Relaxed structures from a DFT study of these cases:
- rutile TiO2 with 1 In for Ti and 1 Cl for O in 8 formula units; lowest arrangement found, stress-free
- anatase TiO2 with 1 In for Ti and 1 Cl for O in 8 formula units; lowest arrangement found, stress-free
- α-PbO2-type TiO2 with 1 In for Ti and 1 Cl for O in 8 formula units; lowest arrangement found, stress-free

They can include metastable forms, forms that only their symmetry keeps from distorting, and reference structures, such as a clean host or a free molecule. Many lattices were held, and may come from another functional. Learned potentials proposed many of the starting structures, and made any amorphous part.

A crystal, started in the rutile structure (InTi7O15Cl), loosely relaxed in PBEsol with the lattice free:
{"group": "Cm", "cell": {"a": 13.918, "b": 6.452, "c": 7.008, "beta": 119.77}, "sites": [["Cl", "2a", 0.2565, 0.5, 0.049], ["In", "2a", 0.2557, 0, 0.2499], ["O", "2a", 0.0069, 0, 0.3381], ["O", "2a", 0.0074, 0.5, 0.8263], ["O", "2a", 0.0168, 0, 0.7204], ["O", "2a", 0.2504, 0.5, 0.4314], ["O", "2a", 0.2539, 0, 0.9337], ["O", "2a", 0.2548, 0, 0.5698], ["O", "2a", 0.4888, 0, 0.1784], ["O", "4b", 0.1139, 0.2017, 0.1283], ["O", "4b", 0.131, 0.3082, 0.6213], ["O", "4b", 0.3766, 0.3069, 0.8566], ["O", "4b", 0.3954, 0.2013, 0.4167], ["Ti", "2a", 0.0019, 0, 0.9717], ["Ti", "2a", 0.0095, 0.5, 0.5679], ["Ti", "2a", 0.11, 0.5, 0.15], ["Ti", "2a", 0.1382, 0, 0.6173], ["Ti", "2a", 0.2523, 0.5, 0.6934], ["Ti", "2a", 0.3725, 0, 0.8835], ["Ti", "2a", 0.4042, 0.5, 0.4247]]}

A crystal, started in the rutile structure (InTi7O15Cl), loosely relaxed in PBEsol with the lattice free:
{"group": "Cm", "cell": {"a": 13.871, "b": 6.428, "c": 7.095, "beta": 119.79}, "sites": [["Cl", "2a", 0.4933, 0, 0.2181], ["In", "2a", 0.2511, 0, 0.2383], ["O", "2a", 0.0006, 0.5, 0.8285], ["O", "2a", 0.0025, 0, 0.3326], ["O", "2a", 0.0043, 0, 0.7021], ["O", "2a", 0.2404, 0, 0.5555], ["O", "2a", 0.2426, 0.5, 0.4353], ["O", "2a", 0.2507, 0, 0.9262], ["O", "2a", 0.2597, 0.5, 0.0896], ["O", "4b", 0.1112, 0.2038, 0.1034], ["O", "4b", 0.1278, 0.3078, 0.646], ["O", "4b", 0.3696, 0.3076, 0.8519], ["O", "4b", 0.3873, 0.2038, 0.4225], ["Ti", "2a", 0.0037, 0.5, 0.5756], ["Ti", "2a", 0.1206, 0, 0.6166], ["Ti", "2a", 0.1366, 0.5, 0.1181], ["Ti", "2a", 0.2467, 0.5, 0.6958], ["Ti", "2a", 0.3539, 0, 0.8371], ["Ti", "2a", 0.3813, 0.5, 0.3713], ["Ti", "2a", 0.4959, 0.5, 0.9489]]}

A crystal, started in the rutile structure (InTi7O15Cl), relaxed in PBEsol with the lattice free:
{"group": "Cm", "cell": {"a": 9.513, "b": 12.044, "c": 6.455, "beta": 132.67}, "sites": [["Cl", "2a", 0.0383, 0, 0.2868], ["In", "2a", 0.2378, 0, 0.9849], ["O", "2a", 0.0619, 0.5, 0.3087], ["O", "2a", 0.4251, 0.5, 0.6696], ["O", "2a", 0.426, 0, 0.6717], ["O", "4b", 0.063, 0.2489, 0.3099], ["O", "4b", 0.2313, 0.3769, 0.169], ["O", "4b", 0.2316, 0.3766, 0.7855], ["O", "4b", 0.2624, 0.141, 0.2103], ["O", "4b", 0.2632, 0.1409, 0.8088], ["O", "4b", 0.434, 0.2652, 0.6803], ["Ti", "2a", 0.1896, 0.5, 0.9252], ["Ti", "4b", 0.2433, 0.3828, 0.4833], ["Ti", "4b", 0.2846, 0.1461, 0.5323], ["Ti", "4b", 0.2986, 0.2548, 0.0462]]}

A crystal, started in the rutile structure (InTi7O15Cl), relaxed in r2SCAN+rVV10 with the lattice free:
{"group": "Cm", "cell": {"a": 9.47, "b": 12.107, "c": 6.445, "beta": 132.87}, "sites": [["Cl", "2a", 0.039, 0, 0.2855], ["In", "2a", 0.2394, 0, 0.9855], ["O", "2a", 0.0614, 0.5, 0.3073], ["O", "2a", 0.4263, 0, 0.672], ["O", "2a", 0.4263, 0.5, 0.6717], ["O", "4b", 0.0624, 0.2488, 0.3083], ["O", "4b", 0.2302, 0.3767, 0.1683], ["O", "4b", 0.2303, 0.3767, 0.7835], ["O", "4b", 0.2634, 0.1405, 0.2107], ["O", "4b", 0.2636, 0.1404, 0.8082], ["O", "4b", 0.4378, 0.2651, 0.6836], ["Ti", "2a", 0.1901, 0.5, 0.9329], ["Ti", "4b", 0.2435, 0.3828, 0.4876], ["Ti", "4b", 0.2851, 0.1469, 0.5314], ["Ti", "4b", 0.2939, 0.2541, 0.0401]]}

A crystal, started in the rutile structure (InTi7O15Cl), relaxed in LDA with the lattice free:
{"group": "Cm", "cell": {"a": 9.356, "b": 11.998, "c": 6.409, "beta": 133.16}, "sites": [["Cl", "2a", 0.039, 0, 0.2886], ["In", "2a", 0.2403, 0, 0.9869], ["O", "2a", 0.0605, 0.5, 0.3074], ["O", "2a", 0.4238, 0, 0.6694], ["O", "2a", 0.4278, 0.5, 0.6722], ["O", "4b", 0.0626, 0.2487, 0.3095], ["O", "4b", 0.2292, 0.3771, 0.1673], ["O", "4b", 0.2304, 0.3767, 0.7831], ["O", "4b", 0.2628, 0.1405, 0.2119], ["O", "4b", 0.2643, 0.1406, 0.8085], ["O", "4b", 0.4424, 0.2661, 0.688], ["Ti", "2a", 0.1914, 0.5, 0.9284], ["Ti", "4b", 0.2436, 0.3821, 0.4847], ["Ti", "4b", 0.286, 0.1468, 0.5334], ["Ti", "4b", 0.2887, 0.254, 0.0363]]}

A crystal, started in the columbite structure (1 Cl, 1 In, 15 O and 7 Ti atoms), loosely relaxed in PBEsol with the lattice free:
24
Lattice="-0.0466 0.0236 4.9694 4.8603 5.9347 -0.018 -4.5152 5.6442 0.0678" pbc="T T T"
O -0.962 5.414 0.189
O 3.702 5.243 0.318
O -1.215 2.134 0.381
O -1.029 7.997 0.498
Ti 2.508 4.067 1.146
Ti -0.269 0.748 1.197
In -2.192 3.908 1.214
Ti 0.38 6.846 1.324
O 1.222 5.207 2.04
O 1.467 8.044 2.122
O -3.6 5.113 2.191
Cl 1.283 2.278 2.317
O -0.794 6.433 2.845
O -0.953 9.548 2.802
O 3.701 6.668 2.856
O -1.137 3.629 3.02
Ti 0.121 4.764 3.612
Ti 0.223 10.57 3.662
Ti 2.455 7.793 3.786
Ti -1.911 6.905 4.269
O 1.452 9.422 4.439
O 1.286 6.678 4.627
O 1.263 3.857 4.716
O -3.542 6.264 4.753

A crystal, started in the columbite structure (1 Cl, 1 In, 15 O and 7 Ti atoms), relaxed in PBEsol with the lattice free:
24
Lattice="-0.0666 -0.0053 4.9872 4.4995 5.5211 -0.0675 -4.8733 5.8302 0.0558" pbc="T T T"
O -1.003 5.107 0.313
O -1.302 2.096 0.366
O 3.411 4.855 0.403
O -1.535 7.906 0.363
Ti -0.15 6.826 0.862
Ti -0.162 0.914 1.27
In -2.5 3.967 1.283
Ti 2.199 3.812 1.405
O 0.999 7.695 2.013
O 1.139 2.121 2.141
O 0.957 4.883 2.142
O -4.007 5.172 2.228
O 3.33 6.246 2.825
Cl -1.492 6.304 2.769
O -1.332 3.482 3.027
O -1.692 9.242 3.008
Ti 2.195 7.421 3.617
Ti -0.069 4.591 3.789
Ti -0.304 10.34 3.782
Ti -2.927 7.85 3.922
O 0.875 6.31 4.423
O 0.841 9.1 4.429
O 1.081 3.436 4.704
O -3.934 6.464 4.7

A crystal, started in the columbite structure (1 Cl, 1 In, 15 O and 7 Ti atoms), loosely relaxed in r2SCAN+rVV10 with the lattice free:
24
Lattice="-0.0703 -0.0016 4.994 4.5101 5.5244 -0.0668 -4.8553 5.8098 0.064" pbc="T T T"
O -0.996 5.092 0.306
O -1.297 2.102 0.375
O 3.415 4.865 0.403
O -1.505 7.89 0.37
Ti -0.119 6.803 0.877
Ti -0.156 0.92 1.281
In -2.485 3.955 1.283
Ti 2.206 3.821 1.404
O 1.017 7.697 2.021
O 0.96 4.899 2.132
O 1.131 2.134 2.152
O -3.993 5.151 2.239
O 3.34 6.243 2.837
Cl -1.484 6.294 2.774
O -1.319 3.469 3.027
O -1.672 9.228 3.018
Ti 2.205 7.423 3.63
Ti -0.066 4.584 3.793
Ti -0.289 10.323 3.792
Ti -2.907 7.824 3.945
O 0.895 6.299 4.441
O 0.863 9.087 4.441
O 1.085 3.433 4.71
O -3.91 6.442 4.725

A crystal, started in the columbite structure (1 Cl, 1 In, 15 O and 7 Ti atoms), loosely relaxed in LDA with the lattice free:
24
Lattice="-0.0658 0.0115 4.95 4.4864 5.4741 -0.048 -4.7889 5.7237 0.0752" pbc="T T T"
O -0.981 5.019 0.308
O -1.284 2.065 0.378
O 3.408 4.806 0.409
O -1.46 7.778 0.399
Ti -0.07 6.682 0.91
Ti -0.115 0.92 1.295
In -2.456 3.891 1.269
Ti 2.199 3.796 1.397
O 1.036 7.604 2.036
O 1.135 2.129 2.137
O 0.941 4.892 2.092
O -3.932 5.092 2.217
Cl -1.465 6.22 2.762
O 3.343 6.177 2.838
O -1.294 3.43 2.999
O -1.627 9.129 3.022
Ti 2.21 7.358 3.635
Ti -0.056 4.545 3.756
Ti -0.263 10.228 3.796
Ti -2.823 7.744 3.952
O 0.906 6.224 4.409
O 0.893 8.982 4.408
O 1.09 3.422 4.69
O -3.848 6.365 4.692
